Relaxed structures from a DFT study of these cases:
- tetrakis(ethylmethylamido)hafnium adsorbed on a full inhibitor layer of butylphosphonic acid (bound by BuPO3H2 → PC4H10O3* + ½ H2; 5.4 per nm²) on bare W(110)
- the reaction [C4H10O3P]H* + Hf(NEtMe)4 → [C4H10O3P]Hf(NEtMe)3* + HNEtMe (Hf(NEtMe)4 = tetrakis(ethylmethylamido)hafnium) at a full inhibitor layer of butylphosphonic acid (bound by BuPO3H2 → PC4H10O3* + ½ H2; 5.4 per nm²) on bare W(110)
- the reaction Hf(NEtMe)4 → C12H31HfN4* + H* (by C-H scission; Hf(NEtMe)4 = tetrakis(ethylmethylamido)hafnium) at a full inhibitor layer of butylphosphonic acid (bound by BuPO3H2 → PC4H10O3* + ½ H2; 5.4 per nm²) on bare W(110)
- the reaction Hf(NEtMe)4 → Hf(NEtMe)3* + NEtMe* (Hf(NEtMe)4 = tetrakis(ethylmethylamido)hafnium) at a full inhibitor layer of butylphosphonic acid (bound by BuPO3H2 → PC4H10O3* + ½ H2; 5.4 per nm²) on bare W(110)
- tetrakis(ethylmethylamido)hafnium adsorbed on a full inhibitor layer of butylphosphonic acid (bound by BuPO3H2 → PC4H10O3* + ½ H2; 5.4 per nm²), less one molecule per cell, on bare W(110)
- the reaction [C4H10O3P]H* + Hf(NEtMe)4 → [C4H10O3P]Hf(NEtMe)3* + HNEtMe (Hf(NEtMe)4 = tetrakis(ethylmethylamido)hafnium) at a full inhibitor layer of butylphosphonic acid (bound by BuPO3H2 → PC4H10O3* + ½ H2; 5.4 per nm²), less one molecule per cell, on bare W(110)
- the reaction Hf(NEtMe)4 → C12H31HfN4* + H* (by C-H scission; Hf(NEtMe)4 = tetrakis(ethylmethylamido)hafnium) at a full inhibitor layer of butylphosphonic acid (bound by BuPO3H2 → PC4H10O3* + ½ H2; 5.4 per nm²), less one molecule per cell, on bare W(110)
- the reaction Hf(NEtMe)4 → Hf(NEtMe)3* + NEtMe* (Hf(NEtMe)4 = tetrakis(ethylmethylamido)hafnium) at a full inhibitor layer of butylphosphonic acid (bound by BuPO3H2 → PC4H10O3* + ½ H2; 5.4 per nm²), less one molecule per cell, on bare W(110)

They can include metastable forms and reference structures, such as a clean host or a free molecule. Learned potentials proposed many of the starting structures, and made any amorphous part.

A slab (C40H102HfN4O21P7W84), relaxed in r2SCAN+rVV10 with the first 42 atoms held:
259
Lattice="12.9382 0 0 -5.9863 11.47 0 0 0 35" pbc="T T F"
W 3.862 0.273 6
W 11.586 0.819 6
W 6.373 1.365 6
W 1.159 1.912 6
W 8.883 2.458 6
W 3.669 3.004 6
W -1.545 3.55 6
W 6.179 4.096 6
W 0.965 4.643 6
W 8.69 5.189 6
W 3.476 5.735 6
W -1.738 6.281 6
W 5.986 6.827 6
W 0.772 7.374 6
W 8.497 7.92 6
W 3.283 8.466 6
W -1.931 9.012 6
W 5.793 9.558 6
W 0.579 10.104 6
W -4.635 10.651 6
W 3.09 11.197 6
W 0 0 8.235
W 7.724 0.546 8.235
W 2.51 1.092 8.235
W 10.235 1.639 8.235
W 5.021 2.185 8.235
W -0.193 2.731 8.235
W 7.531 3.277 8.235
W 2.317 3.823 8.235
W 10.042 4.37 8.235
W 4.828 4.916 8.235
W -0.386 5.462 8.235
W 7.338 6.008 8.235
W 2.124 6.554 8.235
W -3.09 7.101 8.235
W 4.635 7.647 8.235
W -0.579 8.193 8.235
W 7.145 8.739 8.235
W 1.931 9.285 8.235
W -3.283 9.832 8.235
W 4.441 10.378 8.235
W -0.772 10.924 8.235
W 3.852 0.288 10.477
W 11.577 0.816 10.465
W 6.374 1.366 10.481
W 1.145 1.907 10.462
W 8.897 2.454 10.467
W 3.664 3.007 10.476
W -1.54 3.551 10.454
W 6.189 4.094 10.477
W 0.98 4.655 10.464
W 8.697 5.186 10.479
W 3.49 5.743 10.46
W -1.726 6.287 10.453
W 5.985 6.816 10.489
W 0.785 7.395 10.463
W 8.483 7.908 10.463
W 3.288 8.455 10.473
W -1.941 9.018 10.451
W 5.787 9.55 10.498
W 0.572 10.107 10.455
W -4.649 10.66 10.475
W 3.083 11.182 10.465
W 7.734 0.551 12.639
W 10.26 1.64 12.593
W -0.186 2.745 12.615
W 2.3 3.828 12.59
W -0.385 5.436 12.578
W -3.06 7.102 12.639
W -3.316 9.816 12.585
W -0.791 10.923 12.635
W -0.003 0.051 12.699
W 2.529 1.105 12.744
W 5.046 2.18 12.693
W 7.592 3.276 12.662
W 10.086 4.367 12.655
W 4.826 4.887 12.708
W 7.375 5.997 12.7
W 2.064 6.56 12.675
W 4.603 7.601 12.705
W -0.598 8.183 12.66
W 7.111 8.72 12.697
W 1.935 9.326 12.668
W 4.441 10.36 12.658
O 1.799 9.275 14.72
O 2.786 0.775 14.843
O 5.244 2.171 14.801
O 4.97 4.918 14.754
O 7.548 6.07 14.825
O 1.587 6.736 14.792
O -3.054 7.177 14.791
O -0.49 8.152 14.789
O -0.943 10.895 14.798
O 6.869 11.414 14.771
O 7.615 3.168 14.853
O 4.483 7.391 14.92
O 7.058 8.856 14.867
O -3.234 9.78 14.876
O 7.34 0.716 15.134
H -2.945 8.84 15.06
O 4.802 10.022 15.126
P 0.971 8.092 15.239
H 4.523 9.063 15.175
H 0.676 11.464 15.166
H 9.004 3.993 15.282
O 9.677 4.73 15.267
P -2.371 11.07 15.308
P 6.633 2.147 15.401
P 8.943 6.152 15.411
P 6.397 10.118 15.394
H 2.375 6.016 15.715
P 4.512 6.044 15.668
H 1.147 2.699 15.78
H -0.791 4.548 15.987
O 3.137 5.69 16.322
H 2.991 9.189 16.58
H 0.961 1.258 16.71
C 1.078 2.336 16.815
O 11.327 2.133 16.878
O -0.541 4.493 16.926
H 6.355 5.336 16.867
H -1.619 8.977 16.92
H 3.183 2.237 17.002
H 8.538 7.68 17.034
C 1.114 8.283 17.025
C 5.582 6.064 17.108
C 8.819 6.626 17.134
H 6.069 7.037 17.129
C 6.694 10.413 17.143
H -5.19 10.717 17.124
C -2.272 11.032 17.098
C 6.442 2.409 17.179
H 0.438 9.112 17.247
H 4.592 0.166 17.342
H 6.822 3.419 17.345
H 6.125 11.329 17.347
H 5.364 2.468 17.351
P -0.503 2.95 17.414
C 2.544 8.685 17.433
H 2.849 0.075 17.515
H -2.007 6.185 17.473
H 0.725 7.398 17.534
C 2.352 2.657 17.581
H 2.541 3.733 17.587
H 9.984 3.799 17.629
H 7.96 6.13 17.574
H 3.137 7.788 17.617
C -2.127 9.612 17.653
H -3.131 9.192 17.765
H 8.142 1.268 17.883
H 6.604 0.459 18.049
C -2.9 6.446 18.045
H 7.001 8.448 17.982
C 7.095 1.432 18.157
H 8.348 4.021 18.226
C 6.521 9.389 18.254
H 4.367 4.802 18.366
C 4.929 5.737 18.448
H 5.462 9.161 18.424
C 9.399 4.038 18.512
H 3.609 10.174 18.521
H 1.894 10.424 18.508
H -2.694 7.386 18.553
C 2.655 9.648 18.612
H 1.434 4.917 18.683
H 4.19 6.504 18.698
H -0.496 10.18 18.935
H 1.878 1.112 19.023
H 10.959 1.161 18.968
H 4.397 1.394 19.031
C 2.354 2.102 19.002
O -0.484 3.135 18.96
C -1.377 9.531 18.985
C 9.762 5.386 19.101
H -0.982 8.516 19.095
H 9.556 3.226 19.221
H 1.643 6.588 19.212
H -4.721 10.136 19.315
H 6.615 4.794 19.403
C 7.172 9.899 19.54
C 6.986 1.902 19.622
C 3.734 2.035 19.611
H 1.727 2.723 19.639
H 4.182 3.03 19.636
H -0.498 5.507 19.6
C 1.485 5.564 19.553
C 5.943 5.64 19.58
H 6.572 6.534 19.57
H 6.177 2.626 19.709
H -2.309 5.293 19.764
H 8.956 5.741 19.753
H 6.715 10.846 19.838
C 10.554 0.808 19.916
H 9.46 0.907 19.866
H 7.891 2.444 19.897
C 2.559 9.02 19.99
H 4.769 11.203 19.998
H 3.29 8.213 20.107
H -2.665 10.858 20.136
H 2.345 5.28 20.157
H 1.568 8.601 20.169
C -2.2 9.874 20.216
N 0.225 5.441 20.316
H 5.816 0.267 20.445
H -2.997 9.142 20.369
H 7.693 8.004 20.46
H 7.556 0.047 20.606
C 6.755 0.787 20.633
H 3.719 1.652 20.632
H -0.013 7.514 20.646
C 7.115 8.905 20.689
H 2.747 9.75 20.779
C 5.289 5.499 20.948
H 6.086 8.596 20.896
N 11.087 1.551 21.042
Hf -0.612 3.196 21.03
H 4.678 4.595 21.006
H -1.58 9.877 21.116
H 4.636 6.352 21.158
C 0.01 6.587 21.231
H 9.396 3.989 21.352
H 6.714 1.189 21.649
H 2.35 4.134 21.61
H 7.525 9.328 21.607
H 6.029 5.444 21.749
H -0.973 6.45 21.681
H -3.197 6.491 21.783
H -4.674 11.466 21.787
H 2.063 6.829 21.9
H 4.401 10.404 21.982
H 9.354 1.177 22.175
N 0.964 2.674 22.227
C 10.45 1.099 22.277
H 3.087 2.716 22.337
C 9.731 4.376 22.32
H 8.173 5.883 22.315
C 1.063 6.693 22.313
C 2.218 3.382 22.384
N -1.768 4.192 22.428
C 9.25 5.818 22.489
H 2.73 0.54 22.689
H 5.894 10.986 22.701
C 4.813 11.134 22.678
C 1.66 0.339 22.764
H 1.067 5.806 22.944
H 0.848 7.557 22.945
H 10.731 1.776 23.089
H 9.224 3.761 23.084
C 0.878 1.579 23.187
H -0.168 1.307 23.333
H 2.267 3.9 23.356
H 9.441 6.188 23.497
H -4.46 10.997 23.485
C -1.295 4.56 23.75
H 4.414 10.907 23.669
H -0.27 4.218 23.899
H -1.313 5.645 23.936
H 1.243 1.926 24.167
H -1.92 4.096 24.531

A slab (C37H93HfN3O21P7W84), relaxed in r2SCAN+rVV10 with the first 42 atoms held:
246
Lattice="12.9382 0 0 -5.9863 11.47 0 0 0 35" pbc="T T F"
W 3.862 0.273 6
W 11.586 0.819 6
W 6.373 1.365 6
W 1.159 1.912 6
W 8.883 2.458 6
W 3.669 3.004 6
W -1.545 3.55 6
W 6.179 4.096 6
W 0.965 4.643 6
W 8.69 5.189 6
W 3.476 5.735 6
W -1.738 6.281 6
W 5.986 6.827 6
W 0.772 7.374 6
W 8.497 7.92 6
W 3.283 8.466 6
W -1.931 9.012 6
W 5.793 9.558 6
W 0.579 10.104 6
W -4.635 10.651 6
W 3.09 11.197 6
W 0 0 8.235
W 7.724 0.546 8.235
W 2.51 1.092 8.235
W 10.235 1.639 8.235
W 5.021 2.185 8.235
W -0.193 2.731 8.235
W 7.531 3.277 8.235
W 2.317 3.823 8.235
W 10.042 4.37 8.235
W 4.828 4.916 8.235
W -0.386 5.462 8.235
W 7.338 6.008 8.235
W 2.124 6.554 8.235
W -3.09 7.101 8.235
W 4.635 7.647 8.235
W -0.579 8.193 8.235
W 7.145 8.739 8.235
W 1.931 9.285 8.235
W -3.283 9.832 8.235
W 4.441 10.378 8.235
W -0.772 10.924 8.235
W -1.534 3.552 10.444
W 3.854 0.287 10.482
W 11.577 0.816 10.461
W 6.368 1.363 10.48
W 1.148 1.908 10.46
W 8.898 2.455 10.462
W 3.664 3.006 10.481
W 6.186 4.095 10.471
W 0.981 4.657 10.465
W 8.697 5.189 10.474
W 3.491 5.744 10.462
W -1.727 6.286 10.458
W 5.982 6.819 10.488
W 0.786 7.396 10.466
W 8.484 7.911 10.462
W 3.284 8.455 10.483
W -1.939 9.021 10.451
W 5.786 9.548 10.497
W 0.574 10.104 10.466
W -4.649 10.661 10.474
W 3.082 11.174 10.458
W 7.735 0.536 12.632
W 10.262 1.644 12.572
W -0.186 2.749 12.607
W 7.585 3.27 12.63
W 2.305 3.826 12.595
W -0.385 5.436 12.578
W -3.066 7.113 12.637
W -3.319 9.82 12.587
W -0.004 0.055 12.686
W 2.53 1.111 12.749
W 5.055 2.175 12.705
W 10.081 4.376 12.669
W 4.83 4.883 12.712
W 7.373 6 12.685
W 2.07 6.559 12.685
W 4.603 7.603 12.716
W -0.595 8.184 12.665
W 7.106 8.725 12.699
W 1.936 9.318 12.703
W 4.434 10.359 12.658
W -0.795 10.918 12.654
O 5.007 4.932 14.749
O 7.674 3.133 14.8
O 7.558 6.019 14.812
O 1.603 6.7 14.8
O -3.064 7.147 14.813
O -0.497 8.112 14.763
O 1.793 9.241 14.828
O -0.966 10.893 14.822
O 6.857 11.445 14.764
O 2.77 0.799 14.852
O 5.321 2.129 14.87
O 4.511 7.408 14.934
O 7.027 8.879 14.878
O -3.267 9.794 14.859
O 7.474 0.665 14.954
O 9.714 4.636 15.025
H 9.027 3.905 15.1
H -2.98 8.866 15.071
O 4.764 10.078 15.095
H 0.941 11.337 15.127
H 4.444 9.14 15.186
P 8.974 6.047 15.344
P 0.95 8.036 15.269
P -2.397 11.081 15.308
P 6.745 2.067 15.357
P 6.365 10.151 15.373
H 2.449 6.002 15.747
P 4.579 6.061 15.675
O 3.215 5.701 16.354
H -0.036 4.388 16.673
H 6.296 5.168 16.941
H 6.378 6.913 16.942
H 1.161 1.952 16.97
H -1.747 8.955 16.976
C 5.7 6.072 17.085
C 8.959 6.149 17.128
C 0.891 7.99 17.065
C 6.579 10.471 17.124
C -2.385 11.017 17.098
C 6.864 2.173 17.153
H -5.282 10.648 17.224
H 8.276 0.538 17.335
H 7.511 3.039 17.333
H 0.593 6.972 17.333
H 6.107 11.454 17.253
H 4.48 0.117 17.416
H -1.908 6.689 17.368
H 8.535 7.127 17.383
H 3.009 7.829 17.4
H 0.077 8.651 17.366
H 2.725 0.085 17.457
H 5.874 2.435 17.53
H -2.23 4.969 17.479
H 8.255 5.399 17.493
O 0.168 4.549 17.607
H 2.377 9.453 17.593
H 3.429 2.158 17.677
H -3.335 9.167 17.673
C -2.323 9.591 17.654
C -2.611 5.951 17.763
C 2.167 8.398 17.797
C 7.442 0.966 17.899
H 2.774 3.753 17.863
H 6.684 0.175 17.97
C 1.321 2.17 18.034
H 5.06 9.243 18.06
H 6.692 8.605 18.214
C 6.106 9.53 18.219
C 2.719 2.74 18.271
O 11.584 2.575 18.352
P -0.043 3.238 18.514
H 4.302 5.288 18.517
C 5.071 6.063 18.474
H 1.187 1.223 18.572
H 4.556 7.008 18.67
H -0.745 10.058 19.026
H 2.359 6.012 19.14
C -1.719 9.554 19.052
H 8.856 1.93 19.182
C 7.931 1.354 19.294
C -2.677 6.028 19.287
C 2.068 8.163 19.306
H -1.517 8.519 19.34
H 5.224 3.177 19.423
H 8.613 4.618 19.412
H 6.591 4.851 19.372
H 4.878 1.451 19.511
H 0.704 6.466 19.462
H 6.879 6.564 19.547
C 6.089 5.804 19.575
H -3.188 6.954 19.585
C 6.254 10.232 19.568
H 7.279 10.617 19.646
H 5.605 11.114 19.562
C 3.137 2.715 19.746
H -1.654 6.099 19.674
C 1.74 6.724 19.689
H 1.311 8.832 19.731
H 7.205 2.021 19.77
H 10.182 3.925 19.786
H 3.018 8.459 19.764
H 2.924 10.942 19.755
H -2.888 11.229 19.796
C 4.617 2.427 19.931
O 0.246 3.805 19.937
C 9.566 4.819 19.902
C -2.607 10.216 20.094
C 8.162 0.143 20.184
H 2.882 3.67 20.215
H -3.53 9.646 20.239
H 2.552 1.96 20.284
H 1.251 11.041 20.305
H 10.559 1.469 20.638
H 4.923 8.991 20.746
H 1.888 6.557 20.761
H 6.611 8.484 20.799
C 5.953 9.355 20.771
H 4.917 2.425 20.982
H 4.706 4.96 21.008
H 9.346 4.967 20.961
C 5.455 5.753 20.958
H -0.682 1.35 21.061
H -2.107 10.291 21.061
H 8.504 0.431 21.18
H 4.951 6.693 21.195
H -0.297 7.661 21.321
C 11.248 1.472 21.489
H 6.198 5.563 21.736
H 6.088 9.901 21.707
H 1.409 0.017 21.862
Hf -0.061 3.682 21.948
H -1.885 5.783 21.887
H -1.869 8.211 21.924
H 11.073 0.58 22.104
H 9.082 2.847 22.118
C -0.951 7.686 22.195
N 11.165 2.707 22.256
H 3.426 2.492 22.575
H 2.727 4.105 22.55
C -1.285 6.276 22.664
H 2.906 0.296 22.754
C 1.832 0.136 22.863
N 1.322 2.577 22.919
C 9.878 2.943 22.873
C 2.661 3.124 23.038
N -0.141 5.428 22.965
H -0.456 8.262 22.978
H 9.854 3.979 23.226
H -4.297 10.669 23.407
C 1.161 1.296 23.589
H -1.939 6.339 23.551
H 9.546 0.967 23.73
H 0.091 1.093 23.688
H 1.239 6.831 23.776
C 9.582 2.012 24.045
H 2.939 3.269 24.093
C 0.674 5.931 24.051
H 1.39 5.173 24.37
H 8.616 2.255 24.491
H 1.561 1.369 24.612
H 10.352 2.111 24.812
H 0.052 6.188 24.921
